Relaxed crystal structures

HfSi2 (Fddd), relaxed in r2SCAN:
{"group": "Fddd", "origin": 1, "cell": {"a": 8.605, "b": 5.033, "c": 8.859}, "sites": [["Hf", "8a", 0, 0, 0], ["Si", "16e", 0.3452, 0, 0]]}
